Relaxed structures: I4/mmm NbGa3(001) on Pnnm PtO2(100)

5 cells of NbGa3(001) on 5 of PtO2(100), with [110] along [01-1]; the film is strained by +4.3% and −4.2% in the plane and +0.3% along its normal. The learned potential PET-MAD placed the film on the substrate, for up to three pairs of terminations. DFT then relaxed up to 6 Å on each side of the interface, with the rest of the substrate held and the rest of the film rigid, and the same atoms of each slab alone.

The interface (45 Ga, 15 Nb, 100 O and 50 Pt atoms), relaxed in r2SCAN+rVV10:
210
Lattice="3.1543 4.5249 0 -9.463 9.0497 0 0 0 48" pbc="T T F"
O 0 1.444 6.623
O -3.154 5.969 6.623
O 0 5.969 6.623
O -6.309 10.494 6.623
O -3.154 10.494 6.623
Pt -1.58 2.271 7.469
Pt 1.574 2.271 7.469
Pt -4.734 6.796 7.469
Pt -1.58 6.796 7.469
Pt -4.734 11.321 7.469
O -3.156 3.373 8.087
O -0.002 3.373 8.087
O -6.31 7.898 8.087
O -3.156 7.898 8.087
O -6.31 12.423 8.087
O -4.73 5.624 9.062
O -1.576 5.624 9.062
O 1.578 5.624 9.062
O -7.885 10.149 9.062
O -4.73 10.149 9.062
Pt 0.001 -0.001 9.703
Pt -3.153 4.524 9.703
Pt 0.001 4.524 9.703
Pt -6.308 9.049 9.703
Pt -3.153 9.049 9.703
O -1.576 3.444 10.354
O 1.579 3.444 10.354
O -7.884 7.969 10.354
O -4.73 7.969 10.354
O -1.576 7.969 10.354
O 0.001 1.188 11.317
O -3.153 5.713 11.317
O 0.002 5.713 11.317
O -6.307 10.238 11.317
O -3.153 10.238 11.317
Pt -1.577 2.262 11.962
Pt 1.577 2.262 11.962
Pt -4.731 6.787 11.962
Pt -1.577 6.787 11.962
Pt -4.731 11.312 11.962
O -3.154 3.347 12.591
O 0 3.347 12.591
O -6.309 7.872 12.591
O -3.154 7.872 12.591
O -6.309 12.397 12.591
O -4.731 5.609 13.583
O -1.577 5.609 13.583
O 1.577 5.609 13.583
O -7.886 10.134 13.583
O -4.731 10.134 13.583
Pt 0 0 14.212
Pt -3.154 4.525 14.212
Pt 0 4.525 14.212
Pt -6.309 9.05 14.212
Pt -3.154 9.05 14.212
O -1.577 3.44 14.842
O 1.577 3.44 14.842
O -7.886 7.965 14.842
O -4.731 7.965 14.842
O -1.577 7.965 14.842
O 0 1.178 15.834
O -3.154 5.703 15.834
O 0 5.703 15.834
O -6.309 10.227 15.834
O -3.154 10.227 15.834
Pt -1.577 2.262 16.463
Pt 1.577 2.262 16.463
Pt -4.731 6.787 16.463
Pt -1.577 6.787 16.463
Pt -4.731 11.312 16.463
O -3.154 3.347 17.092
O 0 3.347 17.092
O -6.309 7.872 17.092
O -3.154 7.872 17.092
O -6.309 12.397 17.092
O -4.731 5.609 18.085
O -1.577 5.609 18.085
O 1.577 5.609 18.085
O -7.886 10.134 18.085
O -4.731 10.134 18.085
Pt 0 0 18.714
Pt -3.154 4.525 18.714
Pt 0 4.525 18.714
Pt -6.309 9.05 18.714
Pt -3.154 9.05 18.714
O -1.577 3.44 19.343
O 1.577 3.44 19.343
O -7.886 7.965 19.343
O -4.731 7.965 19.343
O -1.577 7.965 19.343
O 0 1.178 20.335
O -3.154 5.703 20.335
O 0 5.703 20.335
O -6.309 10.227 20.335
O -3.154 10.227 20.335
Pt -1.577 2.262 20.965
Pt 1.577 2.262 20.965
Pt -4.731 6.787 20.965
Pt -1.577 6.787 20.965
Pt -4.731 11.312 20.965
O -3.154 3.347 21.594
O 0 3.347 21.594
O -6.309 7.872 21.594
O -3.154 7.872 21.594
O -6.309 12.397 21.594
O -4.731 5.609 22.586
O -1.577 5.609 22.586
O 1.577 5.609 22.586
O -7.886 10.134 22.586
O -4.731 10.134 22.586
Pt -0.004 0.007 23.215
Pt -3.162 4.522 23.21
Pt 0.006 4.534 23.208
Pt -3.162 9.046 23.208
Pt -6.31 9.051 23.201
O -1.571 3.435 23.771
O 1.577 3.439 23.83
O -7.897 7.965 23.821
O -4.737 7.966 23.79
O -1.587 7.953 23.853
O -0.011 1.194 24.83
O -3.187 5.681 24.832
O 0.033 5.711 24.838
O -6.311 10.223 24.814
O -3.207 10.225 24.812
Pt -1.559 2.355 25.405
Pt -4.787 6.794 25.404
Pt -7.871 11.315 25.446
Pt -4.778 11.333 25.437
Pt -1.596 6.739 25.467
O -3.193 7.818 26.027
O -6.357 7.873 26.021
O -3.183 3.333 26.074
O 0.071 3.328 26.129
O -6.338 12.377 26.138
O -4.834 5.714 27.027
O -1.56 5.375 27.081
O -7.819 10.171 27.113
O -4.797 10.256 27.149
O -1.54 1.478 27.184
Pt -3.195 9.158 27.699
Pt -3.199 4.448 27.833
Pt 0.292 4.642 27.827
Pt -6.305 9.072 27.778
Pt -0.098 0.267 27.855
O -4.7 7.905 28.262
O -1.711 7.935 28.253
O -8.135 8.03 28.683
Ga -2.399 2.458 28.918
O -0.669 3.337 29.175
O -7.495 11.582 29.238
Ga -3.08 6.026 29.771
Ga -6.218 6.107 29.895
Ga 1.918 4.396 29.98
Nb -4.572 8.398 30.118
Nb -1.589 8.269 30.188
Nb -5.886 10.98 30.215
Nb 0.429 1.953 30.26
Ga -7.328 8.73 30.288
Nb -0.533 5.068 30.386
Ga -2.603 4.561 32.285
Ga -4.741 6.002 32.378
Ga -9.146 8.811 32.411
Ga -0.347 3.301 32.513
Ga 1.217 5.608 32.463
Ga -1.008 6.855 32.472
Ga -7.005 7.289 32.514
Ga -3.177 8.21 32.505
Ga -7.513 11.04 32.511
Ga -5.39 9.58 32.55
Nb 1.598 3.779 34.623
Ga -0.649 5.101 34.61
Nb -2.872 6.425 34.65
Ga -1.278 8.696 34.562
Nb -7.269 9.162 34.633
Nb -3.473 10.082 34.625
Ga 0.01 1.51 34.666
Nb -2.217 2.835 34.655
Ga -5.052 7.806 34.664
Ga -5.689 11.428 34.671
Ga -0.33 3.284 36.837
Ga -4.746 5.999 36.837
Ga -0.961 6.904 36.837
Ga -5.377 9.619 36.837
Ga -6.008 13.239 36.837
Ga -2.538 4.643 36.858
Ga 1.247 5.548 36.858
Ga -6.954 7.358 36.858
Ga -3.169 8.263 36.858
Ga -7.585 10.978 36.858
Nb -0.01 1.477 38.951
Nb -0.641 5.096 38.951
Nb -5.057 7.811 38.951
Nb -1.272 8.716 38.951
Nb -5.688 11.431 38.951
Ga -2.218 2.834 39.123
Ga 1.567 3.739 39.123
Ga -2.848 6.454 39.123
Ga -7.265 9.169 39.123
Ga -3.479 10.074 39.123
Ga -0.33 3.288 41.153
Ga -4.746 6.003 41.153
Ga -0.96 6.908 41.153
Ga -5.377 9.623 41.153
Ga -6.007 13.243 41.153
Ga -2.54 4.643 41.412
Ga 1.245 5.547 41.412
Ga -6.956 7.357 41.412
Ga -3.171 8.262 41.412
Ga -7.587 10.977 41.412

The strained slab of I4/mmm NbGa3(001) alone (45 Ga and 15 Nb atoms), relaxed in r2SCAN+rVV10:
60
Lattice="3.1543 4.5249 0 -9.463 9.0497 0 0 0 25.6" pbc="T T F"
Ga -2.404 2.716 7.087
Ga 1.382 3.623 7.093
Ga -3.036 6.334 7.093
Ga -7.451 9.052 7.091
Ga -3.665 9.956 7.091
Nb -0.195 1.361 7.56
Nb -0.827 4.978 7.559
Nb -5.242 7.695 7.56
Nb -1.458 8.597 7.559
Nb -5.874 11.313 7.56
Ga -0.514 3.167 9.63
Ga -2.718 4.53 9.591
Ga 1.065 5.429 9.592
Ga -4.927 5.885 9.629
Ga -1.139 6.792 9.629
Ga -7.136 7.241 9.589
Ga -3.349 8.148 9.591
Ga -5.559 9.503 9.627
Ga -7.767 10.861 9.59
Ga -6.188 13.123 9.629
Ga -0.196 1.359 11.769
Ga -0.827 4.979 11.768
Ga -5.243 7.694 11.767
Ga -1.457 8.599 11.768
Ga -5.874 11.313 11.767
Nb -2.404 2.716 11.878
Nb 1.381 3.621 11.88
Nb -3.035 6.336 11.879
Nb -7.451 9.051 11.879
Nb -3.665 9.956 11.879
Ga -0.514 3.167 14.045
Ga -4.93 5.882 14.045
Ga -1.145 6.787 14.045
Ga -5.561 9.502 14.045
Ga -6.192 13.122 14.045
Ga -2.722 4.527 14.066
Ga 1.063 5.431 14.066
Ga -7.138 7.242 14.066
Ga -3.353 8.146 14.066
Ga -7.769 10.861 14.066
Nb -0.194 1.36 16.159
Nb -0.825 4.98 16.159
Nb -5.241 7.695 16.159
Nb -1.455 8.6 16.159
Nb -5.872 11.315 16.159
Ga -2.402 2.717 16.331
Ga 1.384 3.622 16.331
Ga -3.032 6.337 16.331
Ga -7.448 9.052 16.331
Ga -3.663 9.957 16.331
Ga -0.514 3.171 18.36
Ga -4.93 5.886 18.36
Ga -1.144 6.791 18.36
Ga -5.56 9.506 18.36
Ga -6.191 13.126 18.36
Ga -2.724 4.526 18.62
Ga 1.061 5.431 18.62
Ga -7.14 7.241 18.62
Ga -3.355 8.146 18.62
Ga -7.771 10.861 18.62

The interface (45 Ga, 15 Nb, 100 O and 50 Pt atoms), relaxed in r2SCAN+rVV10:
210
Lattice="3.1543 4.5249 0 -9.463 9.0497 0 0 0 48" pbc="T T F"
O 0 1.444 6.552
O -3.154 5.969 6.552
O 0 5.969 6.552
O -6.309 10.494 6.552
O -3.154 10.494 6.552
Pt -1.58 2.271 7.398
Pt 1.574 2.271 7.398
Pt -4.734 6.796 7.398
Pt -1.58 6.796 7.398
Pt -4.734 11.321 7.398
O -3.156 3.373 8.015
O -0.002 3.373 8.015
O -6.31 7.898 8.015
O -3.156 7.898 8.015
O -6.31 12.423 8.015
O -4.73 5.624 8.991
O -1.576 5.624 8.991
O 1.578 5.624 8.991
O -7.885 10.149 8.991
O -4.73 10.149 8.991
Pt 0.001 -0.001 9.632
Pt -3.153 4.524 9.632
Pt 0.001 4.524 9.632
Pt -6.308 9.049 9.632
Pt -3.153 9.049 9.632
O -1.576 3.444 10.283
O 1.579 3.444 10.283
O -7.884 7.969 10.283
O -4.73 7.969 10.283
O -1.576 7.969 10.283
O 0.001 1.188 11.245
O -3.153 5.713 11.245
O 0.002 5.713 11.245
O -6.307 10.238 11.245
O -3.153 10.238 11.245
Pt -1.577 2.262 11.891
Pt 1.577 2.262 11.891
Pt -4.731 6.787 11.891
Pt -1.577 6.787 11.891
Pt -4.731 11.312 11.891
O -3.154 3.347 12.52
O 0 3.347 12.52
O -6.309 7.872 12.52
O -3.154 7.872 12.52
O -6.309 12.397 12.52
O -4.731 5.609 13.512
O -1.577 5.609 13.512
O 1.577 5.609 13.512
O -7.886 10.134 13.512
O -4.731 10.134 13.512
Pt 0 0 14.141
Pt -3.154 4.525 14.141
Pt 0 4.525 14.141
Pt -6.309 9.05 14.141
Pt -3.154 9.05 14.141
O -1.577 3.44 14.77
O 1.577 3.44 14.77
O -7.886 7.965 14.77
O -4.731 7.965 14.77
O -1.577 7.965 14.77
O 0 1.178 15.763
O -3.154 5.703 15.763
O 0 5.703 15.763
O -6.309 10.227 15.763
O -3.154 10.227 15.763
Pt -1.577 2.262 16.392
Pt 1.577 2.262 16.392
Pt -4.731 6.787 16.392
Pt -1.577 6.787 16.392
Pt -4.731 11.312 16.392
O -3.154 3.347 17.021
O 0 3.347 17.021
O -6.309 7.872 17.021
O -3.154 7.872 17.021
O -6.309 12.397 17.021
O -4.731 5.609 18.014
O -1.577 5.609 18.014
O 1.577 5.609 18.014
O -7.886 10.134 18.014
O -4.731 10.134 18.014
Pt 0 0 18.643
Pt -3.154 4.525 18.643
Pt 0 4.525 18.643
Pt -6.309 9.05 18.643
Pt -3.154 9.05 18.643
O -1.577 3.44 19.272
O 1.577 3.44 19.272
O -7.886 7.965 19.272
O -4.731 7.965 19.272
O -1.577 7.965 19.272
O 0 1.178 20.264
O -3.154 5.703 20.264
O 0 5.703 20.264
O -6.309 10.227 20.264
O -3.154 10.227 20.264
Pt -1.577 2.262 20.893
Pt 1.577 2.262 20.893
Pt -4.731 6.787 20.893
Pt -1.577 6.787 20.893
Pt -4.731 11.312 20.893
O -3.154 3.347 21.523
O 0 3.347 21.523
O -6.309 7.872 21.523
O -3.154 7.872 21.523
O -6.309 12.397 21.523
O -4.731 5.609 22.515
O -1.577 5.609 22.515
O 1.577 5.609 22.515
O -7.886 10.134 22.515
O -4.731 10.134 22.515
Pt 0.004 0.004 23.136
Pt -3.16 4.532 23.138
Pt 0.002 4.53 23.134
Pt -6.307 9.054 23.142
Pt -3.155 9.053 23.142
O -1.583 3.442 23.731
O 1.581 3.443 23.748
O -7.884 7.966 23.75
O -4.729 7.96 23.753
O -1.577 7.963 23.752
O 0.002 1.193 24.742
O -3.159 5.692 24.766
O 0 5.707 24.75
O -6.305 10.233 24.762
O -3.154 10.23 24.76
Pt -1.59 2.302 25.328
Pt 1.58 2.285 25.368
Pt -4.731 6.803 25.376
Pt -1.581 6.804 25.37
Pt -4.719 11.334 25.37
O -0.016 3.327 25.989
O -3.148 7.849 26.008
O -6.306 7.866 26.011
O -6.292 12.393 26.01
O -3.159 3.29 26.09
O 1.58 5.705 27.019
O -4.765 5.722 27.076
O -1.584 5.726 27.064
O -7.878 10.267 27.063
O -4.698 10.253 27.055
Pt 0.043 0.097 27.709
Pt -0.021 4.601 27.672
Pt -3.168 9.144 27.737
Pt -6.283 9.219 27.68
Pt -3.187 4.737 27.767
O 1.585 3.544 28.362
O -7.841 8.139 28.407
O -4.773 8.069 28.362
O -1.542 8.112 28.453
O -1.646 3.671 28.599
Ga 1.236 6.359 28.891
Ga -6.003 10.423 29.906
Ga -3.101 5.833 30.012
Ga -0.008 0.978 30.143
Ga -4.996 7.489 30.137
Ga -3.479 9.97 30.059
Ga 1.538 3.058 30.173
Ga -0.708 4.665 30.165
Ga -1.558 7.995 30.292
Ga -7.547 8.165 30.269
Ga -2.686 3.912 32.014
Ga 1.189 5.162 32.066
Nb -4.845 5.422 32.198
Nb -6.163 12.655 32.232
Nb -0.313 2.829 32.255
Nb -1.207 6.25 32.273
Ga -3.323 7.715 32.298
Nb -5.516 9.029 32.269
Ga -7.688 10.376 32.313
Ga -3.94 11.267 32.502
Ga -2.335 2.281 34.42
Ga 1.428 3.209 34.433
Ga -0.765 4.532 34.442
Ga -2.978 5.832 34.427
Ga -1.381 8.127 34.45
Ga -0.151 0.92 34.45
Ga -5.174 7.242 34.481
Ga -7.407 8.606 34.494
Ga -3.601 9.469 34.496
Ga -5.839 10.846 34.484
Nb -2.663 4.071 36.603
Nb 1.123 4.976 36.603
Nb -7.079 6.786 36.603
Nb -3.293 7.691 36.603
Nb -7.709 10.406 36.603
Ga -0.453 2.714 36.736
Ga -4.869 5.429 36.736
Ga -1.084 6.334 36.736
Ga -5.5 9.049 36.736
Ga -6.131 12.669 36.736
Ga -0.137 0.905 38.833
Ga -0.768 4.525 38.833
Ga -5.184 7.24 38.833
Ga -1.399 8.145 38.833
Ga -5.815 10.86 38.833
Ga -2.345 2.262 38.866
Ga 1.44 3.167 38.866
Ga -2.976 5.882 38.866
Ga -7.392 8.597 38.866
Ga -3.607 9.502 38.866
Nb -0.453 2.716 40.886
Nb -4.869 5.431 40.886
Nb -1.084 6.336 40.886
Nb -5.5 9.051 40.886
Nb -6.131 12.671 40.886
Ga -2.658 4.07 41.468
Ga 1.127 4.975 41.468
Ga -7.074 6.785 41.468
Ga -3.289 7.69 41.468
Ga -7.705 10.405 41.468

The strained slab of I4/mmm NbGa3(001) alone (45 Ga and 15 Nb atoms), relaxed in r2SCAN+rVV10:
60
Lattice="3.1543 4.5249 0 -9.463 9.0497 0 0 0 25.6" pbc="T T F"
Ga -0.141 0.903 7.147
Ga -2.349 2.26 7.126
Ga 1.437 3.165 7.126
Ga -0.772 4.523 7.147
Ga -2.98 5.88 7.126
Ga -5.188 7.237 7.147
Ga -1.403 8.142 7.147
Ga -7.396 8.595 7.126
Ga -3.61 9.5 7.126
Ga -5.819 10.857 7.147
Ga -2.665 4.07 9.286
Ga 1.12 4.975 9.286
Ga -7.081 6.785 9.286
Ga -3.296 7.69 9.286
Ga -7.712 10.405 9.286
Nb -0.457 2.713 9.383
Nb -4.873 5.428 9.383
Nb -1.088 6.333 9.383
Nb -5.504 9.048 9.383
Nb -6.135 12.667 9.383
Ga -0.141 0.903 11.564
Ga -2.349 2.26 11.554
Ga 1.436 3.165 11.554
Ga -0.772 4.523 11.564
Ga -2.98 5.88 11.554
Ga -5.188 7.238 11.564
Ga -1.403 8.143 11.564
Ga -7.396 8.595 11.554
Ga -3.611 9.5 11.554
Ga -5.819 10.857 11.564
Nb -2.665 4.07 13.713
Nb 1.12 4.975 13.713
Nb -7.081 6.785 13.713
Nb -3.296 7.69 13.713
Nb -7.712 10.405 13.713
Ga -0.456 2.713 13.846
Ga -4.872 5.428 13.846
Ga -1.087 6.333 13.846
Ga -5.503 9.048 13.846
Ga -6.134 12.668 13.846
Ga -0.139 0.904 15.943
Ga -0.77 4.524 15.943
Ga -5.186 7.239 15.943
Ga -1.401 8.144 15.943
Ga -5.817 10.859 15.943
Ga -2.348 2.261 15.976
Ga 1.437 3.166 15.976
Ga -2.979 5.881 15.976
Ga -7.395 8.596 15.976
Ga -3.61 9.501 15.976
Nb -0.456 2.715 17.997
Nb -4.872 5.431 17.997
Nb -1.087 6.335 17.997
Nb -5.503 9.05 17.997
Nb -6.134 12.67 17.997
Ga -2.66 4.069 18.578
Ga 1.125 4.974 18.578
Ga -7.077 6.784 18.578
Ga -3.291 7.689 18.578
Ga -7.707 10.404 18.578
